Relaxed structures from a DFT study of AlF3 adsorbed on Mo(111)

They can include metastable forms and reference structures, such as a clean host or a free molecule. Learned potentials proposed many of the starting structures, and made any amorphous part.

A slab (AlF3Mo84), relaxed in rev-vdW-DF2 with the first 42 atoms held:
88
Lattice="11.7814 0 0 -5.8907 10.203 0 0 0 25" pbc="T T F"
Mo 9.257 0.486 6
Mo 1.683 1.943 6
Mo 5.891 3.401 6
Mo -1.683 4.859 6
Mo 2.525 6.316 6
Mo 6.732 7.774 6
Mo -0.841 9.231 6
Mo 6.732 0.972 6.909
Mo -0.841 2.429 6.909
Mo 3.366 3.887 6.909
Mo 7.574 5.344 6.909
Mo 0 6.802 6.909
Mo 4.208 8.26 6.909
Mo -3.366 9.717 6.909
Mo 0 0 7.818
Mo 4.208 1.458 7.818
Mo 8.415 2.915 7.818
Mo 0.842 4.373 7.818
Mo 5.049 5.83 7.818
Mo -2.525 7.288 7.818
Mo 1.683 8.745 7.818
Mo 9.257 0.486 8.727
Mo 1.683 1.943 8.727
Mo 5.891 3.401 8.727
Mo -1.683 4.859 8.727
Mo 2.525 6.316 8.727
Mo 6.732 7.774 8.727
Mo -0.841 9.231 8.727
Mo 6.732 0.972 9.636
Mo -0.841 2.429 9.636
Mo 3.366 3.887 9.636
Mo 7.574 5.344 9.636
Mo 0 6.802 9.636
Mo 4.208 8.26 9.636
Mo -3.366 9.717 9.636
Mo 0 0 10.545
Mo 4.208 1.458 10.545
Mo 8.415 2.915 10.545
Mo 0.842 4.373 10.545
Mo 5.049 5.83 10.545
Mo -2.525 7.288 10.545
Mo 1.683 8.745 10.545
Mo 9.259 0.485 11.465
Mo 1.683 1.945 11.466
Mo 5.892 3.4 11.466
Mo -1.683 4.858 11.465
Mo 2.524 6.316 11.466
Mo 6.731 7.776 11.465
Mo -0.842 9.231 11.468
Mo 6.73 0.964 12.411
Mo -0.844 2.425 12.403
Mo 3.362 3.883 12.394
Mo 7.572 5.337 12.394
Mo -0.003 6.798 12.412
Mo 4.208 8.255 12.393
Mo -3.366 9.714 12.41
Mo 4.201 1.46 13.272
Mo 8.405 2.908 13.286
Mo 0.835 4.378 13.285
Mo 5.044 5.828 13.287
Mo -2.533 7.282 13.27
Mo 1.684 8.743 13.272
Mo -5.887 10.201 13.286
Mo 9.257 0.463 14.286
Mo 1.691 1.955 14.29
Mo 5.858 3.383 14.286
Mo -1.709 4.861 14.288
Mo 2.52 6.342 14.291
Mo 6.749 7.756 14.287
Mo -0.847 9.226 14.302
Mo 6.735 0.973 15.019
Mo -0.849 2.426 15.014
Mo 3.355 3.892 15.017
Mo 7.561 5.331 15.017
Mo -0.007 6.789 15.021
Mo 4.212 8.256 15.018
Mo -3.379 9.716 15.022
Mo 8.399 2.896 15.736
Mo 0.822 4.382 15.734
Mo 5.04 5.825 15.737
Mo -5.883 10.201 15.735
Mo 4.166 1.52 15.806
Mo -2.587 7.225 15.809
Mo 1.75 8.727 15.808
Al -0.852 9.222 16.994
F 4.513 0.529 17.763
F -1.897 8.012 17.765
F 0.719 8.922 17.763

A slab (AlF3Mo84), relaxed in rev-vdW-DF2 with the first 42 atoms held:
88
Lattice="11.7814 0 0 -5.8907 10.203 0 0 0 25" pbc="T T F"
Mo 9.257 0.486 6
Mo 1.683 1.943 6
Mo 5.891 3.401 6
Mo -1.683 4.859 6
Mo 2.525 6.316 6
Mo 6.732 7.774 6
Mo -0.841 9.231 6
Mo 6.732 0.972 6.909
Mo -0.841 2.429 6.909
Mo 3.366 3.887 6.909
Mo 7.574 5.344 6.909
Mo 0 6.802 6.909
Mo 4.208 8.26 6.909
Mo -3.366 9.717 6.909
Mo 0 0 7.818
Mo 4.208 1.458 7.818
Mo 8.415 2.915 7.818
Mo 0.842 4.373 7.818
Mo 5.049 5.83 7.818
Mo -2.525 7.288 7.818
Mo 1.683 8.745 7.818
Mo 9.257 0.486 8.727
Mo 1.683 1.943 8.727
Mo 5.891 3.401 8.727
Mo -1.683 4.859 8.727
Mo 2.525 6.316 8.727
Mo 6.732 7.774 8.727
Mo -0.841 9.231 8.727
Mo 6.732 0.972 9.636
Mo -0.841 2.429 9.636
Mo 3.366 3.887 9.636
Mo 7.574 5.344 9.636
Mo 0 6.802 9.636
Mo 4.208 8.26 9.636
Mo -3.366 9.717 9.636
Mo 0 0 10.545
Mo 4.208 1.458 10.545
Mo 8.415 2.915 10.545
Mo 0.842 4.373 10.545
Mo 5.049 5.83 10.545
Mo -2.525 7.288 10.545
Mo 1.683 8.745 10.545
Mo 9.256 0.487 11.473
Mo 1.679 1.94 11.463
Mo 5.895 3.4 11.461
Mo -1.687 4.859 11.467
Mo 2.522 6.321 11.463
Mo 6.735 7.777 11.469
Mo -0.841 9.228 11.468
Mo 3.364 3.882 12.307
Mo 6.724 0.964 12.405
Mo -0.844 2.43 12.405
Mo 7.566 5.345 12.405
Mo -0.004 6.79 12.404
Mo 4.21 8.251 12.405
Mo -3.362 9.715 12.406
Mo 4.201 1.461 13.271
Mo 8.411 2.913 13.299
Mo 0.842 4.369 13.274
Mo 5.041 5.823 13.273
Mo -2.529 7.287 13.3
Mo 1.676 8.744 13.299
Mo 5.883 10.201 13.299
Mo 5.888 3.397 14.25
Mo 9.248 0.482 14.297
Mo 1.671 1.935 14.251
Mo -1.673 4.851 14.29
Mo 2.514 6.315 14.251
Mo 6.711 7.757 14.29
Mo -0.857 9.244 14.293
Mo 3.36 3.88 14.91
Mo 6.692 0.977 15.035
Mo -0.824 2.449 15.037
Mo 7.539 5.344 15.03
Mo 0.005 6.771 15.03
Mo 4.207 8.221 15.033
Mo -3.359 9.738 15.03
Mo 8.41 2.913 15.74
Mo -2.534 7.284 15.739
Mo 1.668 8.742 15.74
Mo 5.88 10.191 15.74
Mo 4.198 1.456 15.829
Mo 0.831 4.367 15.831
Mo 5.034 5.824 15.827
Al 3.352 3.881 17.461
F 3.897 2.304 17.982
F 1.713 4.194 17.983
F 4.441 5.143 17.984
